Relaxed crystal structures

ErMn2O5 (Pbam), relaxed in r2SCAN:
{"group": "Pbam", "cell": {"a": 7.169, "b": 8.438, "c": 5.633}, "sites": [["Er", "4g", 0.1367, 0.3284, 0], ["Mn", "4e", 0, 0, 0.2547], ["Mn", "4h", 0.0887, 0.6497, 0.5], ["O", "4f", 0, 0.5, 0.2692], ["O", "4g", 0.1645, 0.0563, 0], ["O", "4h", 0.152, 0.0686, 0.5], ["O", "8i", 0.1061, 0.7937, 0.2422]]}

ErMn2O5 (Pbam), relaxed in r2SCAN+U:
{"group": "Pbam", "cell": {"a": 7.182, "b": 8.44, "c": 5.674}, "sites": [["Er", "4g", 0.1361, 0.3291, 0], ["Mn", "4e", 0, 0, 0.2538], ["Mn", "4h", 0.0862, 0.6514, 0.5], ["O", "4f", 0, 0.5, 0.2692], ["O", "4g", 0.1642, 0.0573, 0], ["O", "4h", 0.1509, 0.0693, 0.5], ["O", "8i", 0.1077, 0.7939, 0.2405]]}

V3MoO6 (R32), relaxed in r2SCAN:
{"group": "R32", "cell": {"a": 4.98, "c": 28.623}, "sites": [["Mo", "6c", 0, 0, 0.0462], ["V", "6c", 0, 0, 0.201], ["V", "6c", 0, 0, 0.2954], ["V", "6c", 0, 0, 0.4527], ["O", "9d", 0.6678, 0, 0], ["O", "9e", 0.6891, 0, 0.5], ["O", "18f", 0.3107, -0.0046, 0.2481]]}

GdMnO4 (I41/amd), relaxed in r2SCAN:
{"group": "I4_1/amd", "origin": 2, "cell": {"a": 7.184, "c": 6.273}, "sites": [["Gd", "4a", 0, 0.75, 0.125], ["Mn", "4b", 0, 0.25, 0.375], ["O", "16h", 0, 0.0705, 0.202]]}

GdMnO4 (I41/amd), relaxed in r2SCAN+U:
{"group": "I4_1/amd", "origin": 2, "cell": {"a": 7.185, "c": 6.278}, "sites": [["Gd", "4a", 0, 0.75, 0.125], ["Mn", "4b", 0, 0.25, 0.375], ["O", "16h", 0, 0.0704, 0.2015]]}

VO (C2/m), relaxed in r2SCAN:
{"group": "C2/m", "cell": {"a": 9.158, "b": 4.068, "c": 5.835, "beta": 108.97}, "sites": [["V", "2c", 0, 0, 0.5], ["V", "4i", 0.3376, 0, 0.171], ["V", "4i", 0.3647, 0, 0.6673], ["O", "2b", 0, 0.5, 0], ["O", "4i", 0.1776, 0, 0.3511], ["O", "4i", 0.1854, 0, 0.8179]]}
